Relaxed structures from a DFT study of an adlayer of dmbd on Ru(10-11)

They can include metastable forms and reference structures, such as a clean host or a free molecule. Learned potentials proposed many of the starting structures, and made any amorphous part.

A slab (C6H10Ru96), relaxed in rev-vdW-DF2 with the first 48 atoms held:
112
Lattice="12.7002 0 0 -2.2867 12.4927 0 0 0 25" pbc="T T F"
Ru -0.196 1.928 6
Ru 6.154 1.928 6
Ru 1.54 4.01 6
Ru 7.89 4.01 6
Ru 3.275 6.092 6
Ru 9.625 6.092 6
Ru -1.339 8.174 6
Ru 5.011 8.174 6
Ru 0.396 10.256 6
Ru 6.746 10.256 6
Ru 2.132 12.338 6
Ru 8.482 12.338 6
Ru 2.401 1.528 6.343
Ru 8.751 1.528 6.343
Ru 4.136 3.61 6.343
Ru 10.486 3.61 6.343
Ru -0.478 5.692 6.343
Ru 5.872 5.692 6.343
Ru 1.257 7.774 6.343
Ru 7.607 7.774 6.343
Ru 2.993 9.856 6.343
Ru 9.343 9.856 6.343
Ru -1.622 11.938 6.343
Ru 4.728 11.938 6.343
Ru 4.419 1.61 8.058
Ru 10.769 1.61 8.058
Ru -0.196 3.692 8.058
Ru 6.154 3.692 8.058
Ru 1.54 5.774 8.058
Ru 7.89 5.774 8.058
Ru 3.275 7.856 8.058
Ru 9.625 7.856 8.058
Ru -1.339 9.939 8.058
Ru 5.011 9.939 8.058
Ru 0.396 12.021 8.058
Ru 6.746 12.021 8.058
Ru 0.665 1.21 8.401
Ru 7.015 1.21 8.401
Ru 2.401 3.292 8.401
Ru 8.751 3.292 8.401
Ru 4.136 5.374 8.401
Ru 10.486 5.374 8.401
Ru -0.478 7.456 8.401
Ru 5.872 7.456 8.401
Ru 1.257 9.539 8.401
Ru 7.607 9.539 8.401
Ru 2.993 11.621 8.401
Ru 9.343 11.621 8.401
Ru 2.67 1.308 10.121
Ru 4.406 3.376 10.147
Ru 10.763 3.384 10.149
Ru 3.263 9.627 10.148
Ru 9.026 1.305 10.152
Ru -0.205 5.457 10.155
Ru 6.15 5.464 10.155
Ru 1.528 7.548 10.153
Ru 7.885 7.542 10.157
Ru 9.615 9.632 10.152
Ru -1.345 11.713 10.152
Ru 4.998 11.71 10.154
Ru 5.278 0.878 10.491
Ru 11.619 0.894 10.472
Ru 0.667 2.974 10.474
Ru 7.003 2.985 10.482
Ru 2.391 5.07 10.474
Ru 8.747 5.062 10.479
Ru 4.129 7.151 10.485
Ru 10.483 7.151 10.483
Ru -0.469 9.236 10.497
Ru 5.856 9.231 10.489
Ru 1.25 11.326 10.505
Ru 7.585 11.308 10.479
Ru 0.929 0.988 12.129
Ru 7.334 0.98 12.132
Ru 2.717 3.023 12.132
Ru 9.057 3.046 12.145
Ru 4.439 5.117 12.139
Ru 10.788 5.119 12.145
Ru -0.178 7.201 12.14
Ru 6.175 7.201 12.145
Ru 7.915 9.28 12.145
Ru 9.636 11.37 12.138
Ru 1.547 9.249 12.172
Ru 3.302 11.408 12.209
Ru 9.897 0.588 12.422
Ru 5.281 2.682 12.426
Ru 11.621 2.665 12.428
Ru 0.664 4.732 12.424
Ru 7.01 4.748 12.429
Ru 2.387 6.767 12.417
Ru 8.746 6.823 12.432
Ru 4.16 8.88 12.448
Ru 10.467 8.911 12.426
Ru 5.928 11.008 12.426
Ru 3.514 0.579 12.545
Ru -0.507 10.981 12.451
C 2.806 10.009 13.985
H 1.782 9.595 14.221
C 0.54 12.028 14.342
H 3.55 9.294 14.449
H 0.259 10.934 14.381
C 3.052 11.403 14.38
C 1.944 12.361 14.547
H 2.118 0.13 14.924
H 5.108 10.933 14.886
H 6.994 0.162 15.081
H 5.395 1.633 15.105
C 4.311 11.637 15.191
C 4.495 1.08 15.422
H 3.647 1.776 15.395
H 4.114 11.459 16.266
H 4.652 0.769 16.472

A slab (C6H10Ru96), relaxed in rev-vdW-DF2 with the first 48 atoms held:
112
Lattice="12.7002 0 0 -2.2867 12.4927 0 0 0 25" pbc="T T F"
Ru -0.196 1.928 6
Ru 6.154 1.928 6
Ru 1.54 4.01 6
Ru 7.89 4.01 6
Ru 3.275 6.092 6
Ru 9.625 6.092 6
Ru -1.339 8.174 6
Ru 5.011 8.174 6
Ru 0.396 10.256 6
Ru 6.746 10.256 6
Ru 2.132 12.338 6
Ru 8.482 12.338 6
Ru 2.401 1.528 6.343
Ru 8.751 1.528 6.343
Ru 4.136 3.61 6.343
Ru 10.486 3.61 6.343
Ru -0.478 5.692 6.343
Ru 5.872 5.692 6.343
Ru 1.257 7.774 6.343
Ru 7.607 7.774 6.343
Ru 2.993 9.856 6.343
Ru 9.343 9.856 6.343
Ru -1.622 11.938 6.343
Ru 4.728 11.938 6.343
Ru 4.419 1.61 8.058
Ru 10.769 1.61 8.058
Ru -0.196 3.692 8.058
Ru 6.154 3.692 8.058
Ru 1.54 5.774 8.058
Ru 7.89 5.774 8.058
Ru 3.275 7.856 8.058
Ru 9.625 7.856 8.058
Ru -1.339 9.939 8.058
Ru 5.011 9.939 8.058
Ru 0.396 12.021 8.058
Ru 6.746 12.021 8.058
Ru 0.665 1.21 8.401
Ru 7.015 1.21 8.401
Ru 2.401 3.292 8.401
Ru 8.751 3.292 8.401
Ru 4.136 5.374 8.401
Ru 10.486 5.374 8.401
Ru -0.478 7.456 8.401
Ru 5.872 7.456 8.401
Ru 1.257 9.539 8.401
Ru 7.607 9.539 8.401
Ru 2.993 11.621 8.401
Ru 9.343 11.621 8.401
Ru 2.685 1.302 10.147
Ru 4.411 3.384 10.128
Ru 6.143 5.462 10.128
Ru 7.881 7.535 10.147
Ru 9.011 1.311 10.171
Ru 10.752 3.378 10.162
Ru -0.199 5.465 10.157
Ru 1.536 7.542 10.151
Ru 3.266 9.622 10.157
Ru 9.622 9.628 10.153
Ru -1.347 11.705 10.153
Ru 5.004 11.719 10.162
Ru 5.274 0.894 10.476
Ru 11.611 0.901 10.479
Ru 0.65 2.98 10.476
Ru 6.989 2.996 10.522
Ru 2.398 5.053 10.476
Ru 8.748 5.061 10.476
Ru 4.14 7.142 10.476
Ru 10.485 7.15 10.48
Ru -0.481 9.223 10.483
Ru 5.864 9.234 10.476
Ru 1.246 11.303 10.48
Ru 7.596 11.32 10.479
Ru 0.966 0.959 12.137
Ru 2.718 3.035 12.141
Ru 4.421 5.137 12.13
Ru 10.807 5.135 12.131
Ru -0.168 7.201 12.148
Ru 6.182 7.19 12.141
Ru 1.564 9.279 12.148
Ru 7.909 9.287 12.137
Ru 3.286 11.348 12.131
Ru 9.65 11.364 12.141
Ru 7.314 0.937 12.198
Ru 9.074 3.047 12.198
Ru 3.511 0.565 12.416
Ru 9.914 0.558 12.427
Ru 11.654 2.657 12.425
Ru 0.674 4.734 12.426
Ru 2.401 6.821 12.427
Ru 8.755 6.856 12.416
Ru 4.143 8.895 12.427
Ru 10.481 8.907 12.427
Ru -0.483 10.989 12.427
Ru 5.876 10.962 12.425
Ru 5.262 2.641 12.541
Ru 7.028 4.759 12.541
H 7.338 1.397 14.238
C 6.238 1.647 14.232
H 8.624 2.936 14.236
C 8.184 3.974 14.23
C 5.849 2.986 14.634
C 6.797 4.121 14.633
H 5.658 0.831 14.669
H 8.884 4.69 14.667
H 3.964 2.235 15.386
H 4.06 4.004 15.364
H 5.479 5.702 15.366
H 7.203 6.11 15.379
C 4.638 3.087 15.542
C 6.485 5.296 15.54
H 4.957 3.085 16.601
H 6.548 4.984 16.599

A slab (C6H10Ru96), relaxed in rev-vdW-DF2 with the first 48 atoms held:
112
Lattice="12.7002 0 0 -2.2867 12.4927 0 0 0 25" pbc="T T F"
Ru -0.196 1.928 6
Ru 6.154 1.928 6
Ru 1.54 4.01 6
Ru 7.89 4.01 6
Ru 3.275 6.092 6
Ru 9.625 6.092 6
Ru -1.339 8.174 6
Ru 5.011 8.174 6
Ru 0.396 10.256 6
Ru 6.746 10.256 6
Ru 2.132 12.338 6
Ru 8.482 12.338 6
Ru 2.401 1.528 6.343
Ru 8.751 1.528 6.343
Ru 4.136 3.61 6.343
Ru 10.486 3.61 6.343
Ru -0.478 5.692 6.343
Ru 5.872 5.692 6.343
Ru 1.257 7.774 6.343
Ru 7.607 7.774 6.343
Ru 2.993 9.856 6.343
Ru 9.343 9.856 6.343
Ru -1.622 11.938 6.343
Ru 4.728 11.938 6.343
Ru 4.419 1.61 8.058
Ru 10.769 1.61 8.058
Ru -0.196 3.692 8.058
Ru 6.154 3.692 8.058
Ru 1.54 5.774 8.058
Ru 7.89 5.774 8.058
Ru 3.275 7.856 8.058
Ru 9.625 7.856 8.058
Ru -1.339 9.939 8.058
Ru 5.011 9.939 8.058
Ru 0.396 12.021 8.058
Ru 6.746 12.021 8.058
Ru 0.665 1.21 8.401
Ru 7.015 1.21 8.401
Ru 2.401 3.292 8.401
Ru 8.751 3.292 8.401
Ru 4.136 5.374 8.401
Ru 10.486 5.374 8.401
Ru -0.478 7.456 8.401
Ru 5.872 7.456 8.401
Ru 1.257 9.539 8.401
Ru 7.607 9.539 8.401
Ru 2.993 11.621 8.401
Ru 9.343 11.621 8.401
Ru 7.883 7.532 10.138
Ru 3.272 9.635 10.142
Ru 4.991 11.717 10.114
Ru 2.682 1.301 10.155
Ru 9.02 1.297 10.161
Ru 4.407 3.381 10.152
Ru 10.761 3.38 10.156
Ru -0.2 5.46 10.157
Ru 6.142 5.469 10.156
Ru 1.529 7.546 10.154
Ru 9.608 9.627 10.155
Ru -1.348 11.717 10.152
Ru 5.281 0.893 10.475
Ru 11.611 0.899 10.489
Ru 0.657 2.979 10.481
Ru 7.012 2.993 10.473
Ru 2.396 5.066 10.482
Ru 8.743 5.071 10.488
Ru 4.14 7.151 10.491
Ru 10.471 7.15 10.487
Ru -0.497 9.226 10.48
Ru 5.878 9.226 10.494
Ru 1.247 11.313 10.473
Ru 7.587 11.299 10.501
Ru 0.975 0.966 12.146
Ru 7.293 0.983 12.128
Ru 2.705 3.038 12.146
Ru 9.055 3.039 12.143
Ru 4.438 5.124 12.141
Ru 10.789 5.117 12.144
Ru -0.17 7.198 12.147
Ru 1.559 9.291 12.138
Ru 3.309 11.37 12.13
Ru 9.669 11.377 12.126
Ru 6.156 7.18 12.179
Ru 7.915 9.322 12.204
Ru 3.547 0.575 12.43
Ru 5.268 2.664 12.425
Ru 11.625 2.668 12.432
Ru 0.662 4.744 12.431
Ru 7.004 4.7 12.423
Ru 2.385 6.829 12.428
Ru 8.777 6.8 12.449
Ru 4.102 8.918 12.412
Ru 10.543 8.924 12.423
Ru -0.47 11.001 12.418
Ru 9.906 0.581 12.465
Ru 5.863 11.008 12.552
C 7.454 8.043 14.001
H 6.413 7.666 14.215
C 7.719 9.454 14.329
C 6.734 11.809 14.386
H 7.795 12.189 14.391
H 8.185 7.325 14.468
C 6.552 10.373 14.511
H 9.78 9.056 14.922
H 6.064 12.446 14.97
H 5 8.94 15.101
H 9.302 10.763 15.082
C 8.941 9.729 15.185
C 5.436 9.899 15.429
H 4.621 10.633 15.479
H 8.7 9.555 16.251
H 5.832 9.745 16.451

A slab (C6H10Ru96), relaxed in rev-vdW-DF2 with the first 48 atoms held:
112
Lattice="12.7002 0 0 -2.2867 12.4927 0 0 0 25" pbc="T T F"
Ru -0.196 1.928 6
Ru 6.154 1.928 6
Ru 1.54 4.01 6
Ru 7.89 4.01 6
Ru 3.275 6.092 6
Ru 9.625 6.092 6
Ru -1.339 8.174 6
Ru 5.011 8.174 6
Ru 0.396 10.256 6
Ru 6.746 10.256 6
Ru 2.132 12.338 6
Ru 8.482 12.338 6
Ru 2.401 1.528 6.343
Ru 8.751 1.528 6.343
Ru 4.136 3.61 6.343
Ru 10.486 3.61 6.343
Ru -0.478 5.692 6.343
Ru 5.872 5.692 6.343
Ru 1.257 7.774 6.343
Ru 7.607 7.774 6.343
Ru 2.993 9.856 6.343
Ru 9.343 9.856 6.343
Ru -1.622 11.938 6.343
Ru 4.728 11.938 6.343
Ru 4.419 1.61 8.058
Ru 10.769 1.61 8.058
Ru -0.196 3.692 8.058
Ru 6.154 3.692 8.058
Ru 1.54 5.774 8.058
Ru 7.89 5.774 8.058
Ru 3.275 7.856 8.058
Ru 9.625 7.856 8.058
Ru -1.339 9.939 8.058
Ru 5.011 9.939 8.058
Ru 0.396 12.021 8.058
Ru 6.746 12.021 8.058
Ru 0.665 1.21 8.401
Ru 7.015 1.21 8.401
Ru 2.401 3.292 8.401
Ru 8.751 3.292 8.401
Ru 4.136 5.374 8.401
Ru 10.486 5.374 8.401
Ru -0.478 7.456 8.401
Ru 5.872 7.456 8.401
Ru 1.257 9.539 8.401
Ru 7.607 9.539 8.401
Ru 2.993 11.621 8.401
Ru 9.343 11.621 8.401
Ru 2.681 1.292 10.134
Ru 4.407 3.38 10.147
Ru 9.618 9.632 10.147
Ru -1.34 11.705 10.134
Ru 9.026 1.303 10.155
Ru 10.766 3.377 10.15
Ru -0.208 5.462 10.155
Ru 6.151 5.461 10.152
Ru 7.885 7.541 10.152
Ru 1.53 7.558 10.159
Ru 3.264 9.63 10.159
Ru 4.99 11.709 10.16
Ru 5.266 0.897 10.489
Ru 11.628 0.892 10.477
Ru 0.665 2.977 10.477
Ru 7.008 2.982 10.481
Ru 2.398 5.073 10.483
Ru 8.748 5.059 10.481
Ru 10.478 7.145 10.481
Ru 4.124 7.157 10.477
Ru -0.485 9.233 10.488
Ru 5.851 9.23 10.477
Ru 1.261 11.3 10.513
Ru 7.59 11.302 10.483
Ru 0.969 0.957 12.14
Ru 7.34 0.973 12.135
Ru 2.7 3.047 12.144
Ru 9.056 3.04 12.145
Ru 4.443 5.126 12.142
Ru 10.789 5.119 12.145
Ru -0.186 7.179 12.135
Ru 6.189 7.192 12.137
Ru 7.907 9.281 12.142
Ru 9.638 11.371 12.144
Ru 1.567 9.277 12.259
Ru 3.306 11.362 12.259
Ru 9.9 0.583 12.425
Ru 5.279 2.694 12.416
Ru 11.629 2.658 12.424
Ru 0.659 4.731 12.424
Ru 7.012 4.743 12.43
Ru 2.398 6.776 12.422
Ru 8.746 6.823 12.43
Ru 4.188 8.86 12.425
Ru 10.449 8.897 12.416
Ru 5.915 10.995 12.422
Ru 3.523 0.617 12.457
Ru -0.524 10.999 12.457
C 0.601 9.873 14.169
C 2.548 12.205 14.17
C 2.022 9.697 14.41
C 2.975 10.838 14.41
H 0.173 10.899 14.388
H 1.462 12.443 14.389
H 5.486 0.473 14.609
H -0.032 9.096 14.608
H 3.4 8.099 15.05
H 1.677 7.664 15.073
H 4.793 9.768 15.051
H 4.911 11.541 15.077
C 2.389 8.485 15.253
C 4.231 10.693 15.254
H 2.344 8.741 16.328
H 3.97 10.69 16.329

A slab (C6H10Ru96), relaxed in rev-vdW-DF2 with the first 48 atoms held:
112
Lattice="12.7002 0 0 -2.2867 12.4927 0 0 0 25" pbc="T T F"
Ru -0.196 1.928 6
Ru 6.154 1.928 6
Ru 1.54 4.01 6
Ru 7.89 4.01 6
Ru 3.275 6.092 6
Ru 9.625 6.092 6
Ru -1.339 8.174 6
Ru 5.011 8.174 6
Ru 0.396 10.256 6
Ru 6.746 10.256 6
Ru 2.132 12.338 6
Ru 8.482 12.338 6
Ru 2.401 1.528 6.343
Ru 8.751 1.528 6.343
Ru 4.136 3.61 6.343
Ru 10.486 3.61 6.343
Ru -0.478 5.692 6.343
Ru 5.872 5.692 6.343
Ru 1.257 7.774 6.343
Ru 7.607 7.774 6.343
Ru 2.993 9.856 6.343
Ru 9.343 9.856 6.343
Ru -1.622 11.938 6.343
Ru 4.728 11.938 6.343
Ru 4.419 1.61 8.058
Ru 10.769 1.61 8.058
Ru -0.196 3.692 8.058
Ru 6.154 3.692 8.058
Ru 1.54 5.774 8.058
Ru 7.89 5.774 8.058
Ru 3.275 7.856 8.058
Ru 9.625 7.856 8.058
Ru -1.339 9.939 8.058
Ru 5.011 9.939 8.058
Ru 0.396 12.021 8.058
Ru 6.746 12.021 8.058
Ru 0.665 1.21 8.401
Ru 7.015 1.21 8.401
Ru 2.401 3.292 8.401
Ru 8.751 3.292 8.401
Ru 4.136 5.374 8.401
Ru 10.486 5.374 8.401
Ru -0.478 7.456 8.401
Ru 5.872 7.456 8.401
Ru 1.257 9.539 8.401
Ru 7.607 9.539 8.401
Ru 2.993 11.621 8.401
Ru 9.343 11.621 8.401
Ru 9.027 1.299 10.149
Ru 10.753 3.383 10.15
Ru -1.343 11.716 10.142
Ru 4.997 11.714 10.143
Ru 2.671 1.302 10.152
Ru 4.413 3.382 10.152
Ru -0.199 5.461 10.151
Ru 6.141 5.466 10.15
Ru 1.528 7.546 10.156
Ru 7.877 7.542 10.159
Ru 3.267 9.627 10.153
Ru 9.626 9.626 10.176
Ru 5.27 0.9 10.476
Ru 11.633 0.89 10.494
Ru 0.658 2.972 10.492
Ru 7.009 2.986 10.477
Ru 2.392 5.06 10.484
Ru 8.739 5.069 10.491
Ru 4.12 7.145 10.478
Ru 10.469 7.129 10.453
Ru -0.495 9.239 10.487
Ru 5.87 9.232 10.477
Ru 1.252 11.31 10.479
Ru 7.639 11.291 10.508
Ru 7.304 0.962 12.139
Ru 2.702 3.045 12.143
Ru 9.041 3.053 12.149
Ru 4.434 5.121 12.145
Ru 10.801 5.127 12.138
Ru -0.182 7.202 12.135
Ru 6.133 7.197 12.134
Ru 1.562 9.285 12.141
Ru 3.29 11.37 12.145
Ru 0.977 0.997 12.17
Ru 7.883 9.276 12.168
Ru 9.629 11.378 12.231
Ru 3.573 0.607 12.415
Ru 9.86 0.604 12.415
Ru 5.272 2.668 12.425
Ru 11.598 2.678 12.418
Ru 0.657 4.75 12.432
Ru 6.999 4.748 12.42
Ru 2.39 6.828 12.432
Ru 8.729 6.776 12.433
Ru 4.122 8.91 12.428
Ru -0.418 10.991 12.436
Ru 5.84 11.006 12.412
Ru 10.507 8.872 12.515
C 8.909 8.684 14.092
H 7.889 9.231 14.112
C -1.722 11.83 14.069
H -0.732 11.31 14.347
C 9.792 11.027 14.354
H 0.601 0.354 14.501
C 10.033 9.545 14.472
H 8.78 7.733 14.647
H 10.849 0.216 14.983
H 7.75 11.131 15.127
C 8.718 11.643 15.229
H 11.117 7.961 15.488
H -0.75 9.525 15.521
C 10.962 9.046 15.563
H 9.023 11.59 16.292
H 10.519 9.262 16.554

A slab (C12H20Ru96), relaxed in rev-vdW-DF2 with the first 48 atoms held:
128
Lattice="12.7002 0 0 -2.2867 12.4927 0 0 0 25" pbc="T T F"
Ru -0.196 1.928 6
Ru 6.154 1.928 6
Ru 1.54 4.01 6
Ru 7.89 4.01 6
Ru 3.275 6.092 6
Ru 9.625 6.092 6
Ru -1.339 8.174 6
Ru 5.011 8.174 6
Ru 0.396 10.256 6
Ru 6.746 10.256 6
Ru 2.132 12.338 6
Ru 8.482 12.338 6
Ru 2.401 1.528 6.343
Ru 8.751 1.528 6.343
Ru 4.136 3.61 6.343
Ru 10.486 3.61 6.343
Ru -0.478 5.692 6.343
Ru 5.872 5.692 6.343
Ru 1.257 7.774 6.343
Ru 7.607 7.774 6.343
Ru 2.993 9.856 6.343
Ru 9.343 9.856 6.343
Ru -1.622 11.938 6.343
Ru 4.728 11.938 6.343
Ru 4.419 1.61 8.058
Ru 10.769 1.61 8.058
Ru -0.196 3.692 8.058
Ru 6.154 3.692 8.058
Ru 1.54 5.774 8.058
Ru 7.89 5.774 8.058
Ru 3.275 7.856 8.058
Ru 9.625 7.856 8.058
Ru -1.339 9.939 8.058
Ru 5.011 9.939 8.058
Ru 0.396 12.021 8.058
Ru 6.746 12.021 8.058
Ru 0.665 1.21 8.401
Ru 7.015 1.21 8.401
Ru 2.401 3.292 8.401
Ru 8.751 3.292 8.401
Ru 4.136 5.374 8.401
Ru 10.486 5.374 8.401
Ru -0.478 7.456 8.401
Ru 5.872 7.456 8.401
Ru 1.257 9.539 8.401
Ru 7.607 9.539 8.401
Ru 2.993 11.621 8.401
Ru 9.343 11.621 8.401
Ru 4.406 3.398 10.133
Ru 10.762 3.385 10.149
Ru -0.196 5.471 10.141
Ru 1.532 7.543 10.13
Ru 3.263 9.632 10.137
Ru -1.347 11.709 10.148
Ru 4.998 11.699 10.138
Ru 2.676 1.296 10.156
Ru 9.025 1.301 10.152
Ru 6.126 5.471 10.163
Ru 7.873 7.545 10.164
Ru 9.626 9.625 10.158
Ru 5.272 0.921 10.497
Ru 11.613 0.894 10.477
Ru 0.649 2.97 10.467
Ru 7.012 2.969 10.485
Ru 2.399 5.051 10.467
Ru 8.727 5.069 10.477
Ru 10.474 7.142 10.473
Ru 4.106 7.17 10.51
Ru -0.475 9.223 10.479
Ru 5.869 9.233 10.484
Ru 1.278 11.311 10.495
Ru 7.6 11.316 10.485
Ru 0.962 0.95 12.139
Ru 2.659 3.042 12.11
Ru 9.075 3.055 12.126
Ru 10.791 5.129 12.137
Ru -0.166 7.199 12.14
Ru 1.549 9.293 12.134
Ru 7.926 9.292 12.133
Ru 9.659 11.357 12.147
Ru 7.335 1.003 12.199
Ru 4.452 5.083 12.172
Ru 6.191 7.207 12.188
Ru 3.296 11.314 12.168
Ru 3.528 0.555 12.449
Ru 9.956 0.594 12.422
Ru 11.636 2.669 12.42
Ru 0.626 4.73 12.412
Ru 7.044 4.743 12.423
Ru 8.774 6.822 12.427
Ru 10.495 8.894 12.432
Ru -0.491 10.985 12.424
Ru 5.914 10.992 12.432
Ru 5.26 2.629 12.543
Ru 2.387 6.78 12.527
Ru 4.144 8.858 12.566
C 4.569 12.147 13.964
H 4.428 5.497 14.215
C 3.325 5.724 14.2
H 5.702 7.012 14.234
H 3.549 11.725 14.198
C 5.257 8.045 14.257
H 4.297 0.53 14.396
C 7.089 1.046 14.37
C 4.568 1.625 14.351
H 5.333 11.449 14.418
C 5.966 1.985 14.552
H 2.747 4.889 14.61
C 2.914 7.05 14.623
C 3.868 8.18 14.66
H 5.957 8.753 14.707
H 9.148 0.592 14.879
H 3.848 2.215 14.927
H 8.734 2.309 15.073
H 7.088 3.78 15.099
C 8.344 1.288 15.184
H 1.019 6.278 15.322
C 6.222 3.188 15.441
H 1.123 8.045 15.378
H 5.347 3.851 15.464
C 1.697 7.119 15.525
H 2.583 9.758 15.461
H 4.331 10.059 15.635
C 3.557 9.283 15.652
H 8.146 1.109 16.26
H 6.429 2.867 16.479
H 2 7.068 16.588
H 3.531 8.87 16.677

A slab (C12H20Ru96), relaxed in rev-vdW-DF2 with the first 48 atoms held:
128
Lattice="12.7002 0 0 -2.2867 12.4927 0 0 0 25" pbc="T T F"
Ru -0.196 1.928 6
Ru 6.154 1.928 6
Ru 1.54 4.01 6
Ru 7.89 4.01 6
Ru 3.275 6.092 6
Ru 9.625 6.092 6
Ru -1.339 8.174 6
Ru 5.011 8.174 6
Ru 0.396 10.256 6
Ru 6.746 10.256 6
Ru 2.132 12.338 6
Ru 8.482 12.338 6
Ru 2.401 1.528 6.343
Ru 8.751 1.528 6.343
Ru 4.136 3.61 6.343
Ru 10.486 3.61 6.343
Ru -0.478 5.692 6.343
Ru 5.872 5.692 6.343
Ru 1.257 7.774 6.343
Ru 7.607 7.774 6.343
Ru 2.993 9.856 6.343
Ru 9.343 9.856 6.343
Ru -1.622 11.938 6.343
Ru 4.728 11.938 6.343
Ru 4.419 1.61 8.058
Ru 10.769 1.61 8.058
Ru -0.196 3.692 8.058
Ru 6.154 3.692 8.058
Ru 1.54 5.774 8.058
Ru 7.89 5.774 8.058
Ru 3.275 7.856 8.058
Ru 9.625 7.856 8.058
Ru -1.339 9.939 8.058
Ru 5.011 9.939 8.058
Ru 0.396 12.021 8.058
Ru 6.746 12.021 8.058
Ru 0.665 1.21 8.401
Ru 7.015 1.21 8.401
Ru 2.401 3.292 8.401
Ru 8.751 3.292 8.401
Ru 4.136 5.374 8.401
Ru 10.486 5.374 8.401
Ru -0.478 7.456 8.401
Ru 5.872 7.456 8.401
Ru 1.257 9.539 8.401
Ru 7.607 9.539 8.401
Ru 2.993 11.621 8.401
Ru 9.343 11.621 8.401
Ru 2.665 1.301 10.144
Ru 9.021 1.302 10.142
Ru -0.209 5.474 10.149
Ru 6.141 5.473 10.124
Ru 1.528 7.548 10.142
Ru 7.872 7.547 10.144
Ru -1.353 11.719 10.124
Ru 4.998 11.72 10.149
Ru 4.414 3.386 10.155
Ru 10.752 3.379 10.155
Ru 3.259 9.625 10.155
Ru 9.621 9.632 10.155
Ru 5.284 0.911 10.498
Ru 11.623 0.897 10.481
Ru 0.638 2.99 10.47
Ru 7.012 2.998 10.502
Ru 8.753 5.049 10.492
Ru 2.39 5.065 10.476
Ru 4.129 7.143 10.481
Ru 10.491 7.158 10.498
Ru -0.482 9.244 10.502
Ru 5.845 9.236 10.47
Ru 1.259 11.295 10.492
Ru 7.597 11.311 10.476
Ru 0.986 0.935 12.133
Ru 2.693 3.037 12.132
Ru 4.405 5.145 12.129
Ru 10.803 5.141 12.13
Ru 6.193 7.181 12.132
Ru 7.9 9.283 12.132
Ru 3.309 11.387 12.13
Ru 9.612 11.391 12.13
Ru 7.311 0.93 12.172
Ru 9.062 3.077 12.211
Ru -0.182 7.176 12.172
Ru 1.569 9.323 12.211
Ru 3.532 0.601 12.421
Ru 9.915 0.556 12.447
Ru 11.691 2.666 12.421
Ru 0.662 4.696 12.41
Ru 2.422 6.803 12.447
Ru 8.738 6.848 12.421
Ru 4.198 8.912 12.421
Ru 5.869 10.942 12.41
Ru 5.254 2.653 12.452
Ru 6.991 4.741 12.55
Ru 10.46 8.899 12.452
Ru -0.502 10.988 12.55
C 8.563 1.685 13.993
C 1.069 7.933 13.992
H 7.539 1.271 14.227
H 0.044 7.518 14.226
C 6.297 3.706 14.347
C -1.199 9.952 14.346
H 6.016 2.612 14.388
C 8.81 3.082 14.383
H -1.479 8.857 14.387
C 1.315 9.329 14.383
H 9.308 0.973 14.458
C 7.702 4.041 14.547
H 1.812 7.22 14.457
C 0.206 10.286 14.549
H 10.861 2.607 14.9
H 5.588 4.301 14.929
H 3.366 8.856 14.899
H -1.909 10.546 14.928
H 10.467 4.329 15.086
H 8.864 5.808 15.097
H 2.971 10.578 15.085
H 1.365 12.053 15.106
C 10.065 3.314 15.201
C 2.57 9.562 15.2
C 7.968 5.254 15.422
H 7.12 5.949 15.391
C 0.469 11.497 15.428
H -0.38 12.191 15.399
H 9.859 3.142 16.276
H 2.366 9.391 16.275
H 8.129 4.947 16.473
H 0.63 11.186 16.478
